Relaxed structures: P4/mmm TiAl(001) on P4/mmm MnGa(001)

1 cell of TiAl(001) on 1 of MnGa(001), with [010] along [100]; the film is strained by −1.4% and −1.4% in the plane and +1.7% along its normal. The learned potential PET-MAD placed the film on the substrate, for up to three pairs of terminations. DFT then relaxed up to 6 Å on each side of the interface, with the rest of the substrate held and the rest of the film rigid, and the same atoms of each slab alone.

The interface (3 Al, 4 Ga, 4 Mn and 3 Ti atoms), relaxed in r2SCAN+rVV10:
14
Lattice="2.7659 0 0 0 2.7659 0 0 0 38.4" pbc="T T F"
Ga 1.383 1.383 6.676
Mn 0 0 8.496
Ga 1.383 1.383 10.317
Mn 0 0 12.138
Ga 1.383 1.383 13.959
Mn 2.765 2.765 15.774
Ga 1.382 1.379 17.585
Mn 2.763 2.755 19.493
Ti 1.378 1.365 21.52
Al 2.759 2.741 23.592
Ti 1.375 1.353 25.654
Al 2.757 2.733 27.674
Ti 1.374 1.35 29.747
Al 2.755 2.733 31.708

The strained slab of P4/mmm TiAl(001) alone (3 Al and 3 Ti atoms), relaxed in r2SCAN+rVV10:
6
Lattice="2.7659 0 0 0 2.7659 0 0 0 24" pbc="T T F"
Ti 1.372 1.343 6.956
Al 2.755 2.726 8.92
Ti 1.372 1.343 10.989
Al 2.756 2.726 13.007
Ti 1.373 1.343 15.081
Al 2.754 2.727 17.041

The interface (3 Al, 4 Ga, 4 Mn and 3 Ti atoms), relaxed in r2SCAN+rVV10:
14
Lattice="2.7659 0 0 0 2.7659 0 0 0 38.4" pbc="T T F"
Ga 1.383 1.383 6.802
Mn 0 0 8.622
Ga 1.383 1.383 10.443
Mn 0 0 12.264
Ga 1.383 1.383 14.085
Mn 0.001 0 15.913
Ga 1.384 1.383 17.741
Mn 0.002 0 19.558
Al 1.387 1.383 21.424
Ti 0.004 0 23.493
Al 1.388 1.383 25.548
Ti 0.005 0 27.585
Al 1.388 1.385 29.63
Ti 0.001 2.764 31.588

The strained slab of P4/mmm TiAl(001) alone (3 Al and 3 Ti atoms), relaxed in r2SCAN+rVV10:
6
Lattice="2.7659 0 0 0 2.7659 0 0 0 24" pbc="T T F"
Al 1.387 1.383 6.997
Ti 0.004 0 8.943
Al 1.388 1.383 11.016
Ti 0.005 2.766 13.039
Al 1.388 1.385 15.083
Ti 0.002 2.764 17.042

The interface (3 Al, 4 Ga, 4 Mn and 3 Ti atoms), relaxed in r2SCAN+rVV10:
14
Lattice="2.7659 0 0 0 2.7659 0 0 0 38.4" pbc="T T F"
Mn 0 0 6.746
Ga 1.383 1.383 8.567
Mn 0 0 10.388
Ga 1.383 1.383 12.208
Mn 0 0 14.029
Ga 1.383 1.383 15.868
Mn 0.001 2.765 17.649
Ga 1.384 1.382 19.479
Ti 0.001 2.765 21.484
Al 1.384 1.382 23.506
Ti 0.001 2.765 25.554
Al 1.384 1.382 27.58
Ti 0.001 2.765 29.654
Al 1.382 1.382 31.614

The slab of P4/mmm MnGa(001) alone (4 Ga and 4 Mn atoms), relaxed in r2SCAN+rVV10:
8
Lattice="2.7659 0 0 0 2.7659 0 0 0 25.92" pbc="T T F"
Mn 0 0 6.587
Ga 1.383 1.383 8.408
Mn 0 0 10.229
Ga 1.383 1.383 12.05
Mn 0 0 13.87
Ga 1.383 1.383 15.691
Mn 0 0 17.512
Ga 1.383 1.383 19.333
